Relaxed crystal structures

Cu6IrO8 (C2/m), relaxed in r2SCAN:
{"group": "C2/m", "cell": {"a": 10.798, "b": 5.836, "c": 5.76, "beta": 119.42}, "sites": [["Cu", "2a", 0, 0, 0], ["Cu", "2d", 0, 0.5, 0.5], ["Cu", "4e", 0.25, 0.25, 0], ["Cu", "4f", 0.25, 0.25, 0.5], ["Ir", "2b", 0, 0.5, 0], ["O", "4i", 0.2053, 0, 0.2218], ["O", "4i", 0.2906, 0, 0.735], ["O", "8j", 0.0454, 0.276, 0.7891]]}

Cu6IrO8 (P-1), relaxed in r2SCAN:
{"group": "P-1", "cell": {"a": 6.339, "b": 5.924, "c": 6.457, "alpha": 55.27, "beta": 55.23, "gamma": 65.83}, "sites": [["Ir", "1a", 0, 0, 0], ["Cu", "1b", 0, 0, 0.5], ["Cu", "1c", 0, 0.5, 0], ["Cu", "1d", 0.5, 0, 0], ["Cu", "1e", 0.5, 0.5, 0], ["Cu", "1f", 0.5, 0, 0.5], ["Cu", "1g", 0, 0.5, 0.5], ["O", "2i", 0.7398, 0.2645, 0.1737], ["O", "2i", 0.1717, 0.8417, 0.2423], ["O", "2i", 0.168, 0.3465, 0.7366], ["O", "2i", 0.332, 0.1615, 0.2577]]}

Cu6AuO8 (Immm), relaxed in r2SCAN:
{"group": "Immm", "cell": {"a": 5.696, "b": 5.829, "c": 10.404}, "sites": [["Cu", "2a", 0, 0, 0], ["Cu", "2d", 0.5, 0, 0.5], ["Cu", "8k", 0.25, 0.25, 0.25], ["Au", "2b", 0, 0.5, 0.5], ["O", "8l", 0, 0.2491, 0.1244], ["O", "8l", 0, 0.2569, 0.3661]]}

Cu6PtO8 (Immm), relaxed in r2SCAN:
{"group": "Immm", "cell": {"a": 5.667, "b": 6.013, "c": 10.214}, "sites": [["Pt", "2a", 0, 0, 0], ["Cu", "2d", 0.5, 0, 0.5], ["Cu", "8k", 0.25, 0.25, 0.25], ["Cu", "2b", 0, 0.5, 0.5], ["O", "8l", 0, 0.257, 0.1247], ["O", "8l", 0, 0.2794, 0.3694]]}

Cu6PtO8 (C2/m), relaxed in r2SCAN:
{"group": "C2/m", "cell": {"a": 12.23, "b": 5.664, "c": 10.296, "beta": 86.37}, "sites": [["Pt", "4i", 0.1316, 0, 0.2555], ["Cu", "4i", 0.2498, 0, 0.5027], ["Cu", "4i", 0.3685, 0, 0.7426], ["Cu", "4e", 0.25, 0.25, 0], ["Cu", "4h", 0, 0.254, 0.5], ["Cu", "8j", 0.8853, 0.2492, 0.2644], ["O", "4i", 0.9776, 0, 0.2155], ["O", "4i", 0.1671, 0, 0.0685], ["O", "4i", 0.0997, 0, 0.4506], ["O", "4i", 0.2858, 0, 0.3124], ["O", "4i", 0.2157, 0, 0.6894], ["O", "4i", 0.3978, 0, 0.5513], ["O", "4i", 0.3249, 0, 0.921], ["O", "4i", 0.52, 0, 0.7671]]}

Cu6PtO8 (C2/m), relaxed in HSE06:
{"group": "C2/m", "cell": {"a": 12.016, "b": 5.649, "c": 11.317, "beta": 73.71}, "sites": [["Pt", "4i", 0.1856, 0, 0.2659], ["Cu", "4i", 0.25, 0, 0.505], ["Cu", "4i", 0.315, 0, 0.736], ["Cu", "4e", 0.25, 0.25, 0], ["Cu", "4h", 0, 0.2533, 0.5], ["Cu", "8j", 0.937, 0.2501, 0.2654], ["O", "4i", 1.0413, 0, 0.2157], ["O", "4i", 0.2782, 0, 0.0931], ["O", "4i", 0.1111, 0, 0.4491], ["O", "4i", 0.3279, 0, 0.3248], ["O", "4i", 0.1712, 0, 0.6799], ["O", "4i", 0.3879, 0, 0.5552], ["O", "4i", 0.2251, 0, 0.9061], ["O", "4i", 0.4605, 0, 0.7756]]}

Cu6PtO8 (C2/m), relaxed in r2SCAN:
{"group": "C2/m", "cell": {"a": 11.904, "b": 5.65, "c": 11.25, "beta": 74.18}, "sites": [["Pt", "4i", 0.1883, 0, 0.2633], ["Cu", "4i", 0.2494, 0, 0.5055], ["Cu", "4i", 0.312, 0, 0.7386], ["Cu", "4e", 0.25, 0.25, 0], ["Cu", "4h", 0, 0.255, 0.5], ["Cu", "8j", 0.9401, 0.2494, 0.2652], ["O", "4i", 0.0448, 0, 0.2091], ["O", "4i", 0.2843, 0, 0.0926], ["O", "4i", 0.11, 0, 0.447], ["O", "4i", 0.3309, 0, 0.3266], ["O", "4i", 0.1697, 0, 0.6801], ["O", "4i", 0.3878, 0, 0.559], ["O", "4i", 0.2225, 0, 0.905], ["O", "4i", 0.4568, 0, 0.7779]]}

Cu6PtO8 (P2/m), relaxed in r2SCAN:
{"group": "P2/m", "cell": {"a": 6.065, "b": 2.806, "c": 11.33, "beta": 71.98}, "sites": [["Pt", "1g", 0.5, 0, 0.5], ["Cu", "2m", 0.3748, 0, 0.2579], ["Cu", "1e", 0.5, 0.5, 0], ["Cu", "1f", 0, 0.5, 0.5], ["Cu", "2n", 0.8795, 0.5, 0.264], ["O", "2m", 0.0899, 0, 0.2249], ["O", "2m", 0.5598, 0, 0.092], ["O", "2m", 0.2219, 0, 0.4389], ["O", "2m", 0.6535, 0, 0.3136]]}

Cu6IrO8 (P2/m), relaxed in r2SCAN:
{"group": "P2/m", "cell": {"a": 6.05, "b": 2.778, "c": 11.345, "beta": 72.71}, "sites": [["Ir", "1g", 0.5, 0, 0.5], ["Cu", "2m", 0.3722, 0, 0.2584], ["Cu", "1e", 0.5, 0.5, 0], ["Cu", "1f", 0, 0.5, 0.5], ["Cu", "2n", 0.8765, 0.5, 0.265], ["O", "2m", 0.0877, 0, 0.2236], ["O", "2m", 0.5569, 0, 0.0937], ["O", "2m", 0.2229, 0, 0.4396], ["O", "2m", 0.6516, 0, 0.3164]]}

Cu6PtO8 (P2/m), relaxed in HSE06:
{"group": "P2/m", "cell": {"a": 6.144, "b": 2.802, "c": 11.356, "beta": 72.07}, "sites": [["Pt", "1g", 0.5, 0, 0.5], ["Cu", "2m", 0.3658, 0, 0.2622], ["Cu", "1e", 0.5, 0.5, 0], ["Cu", "1f", 0, 0.5, 0.5], ["Cu", "2n", 0.872, 0.5, 0.2653], ["O", "2m", 0.0817, 0, 0.232], ["O", "2m", 0.5493, 0, 0.0929], ["O", "2m", 0.2222, 0, 0.4438], ["O", "2m", 0.6442, 0, 0.315]]}

Cu6PtO8 (C2/m), relaxed in r2SCAN:
{"group": "C2/m", "cell": {"a": 5.654, "b": 10.313, "c": 5.813, "beta": 97.06}, "sites": [["Cu", "2a", 0, 0, 0], ["Cu", "2c", 0, 0, 0.5], ["Cu", "8j", 0.2209, 0.2523, 0.7542], ["Pt", "2b", 0, 0.5, 0], ["O", "8j", 0.0257, 0.1261, 0.2532], ["O", "8j", 0.0329, 0.3685, 0.2473]]}
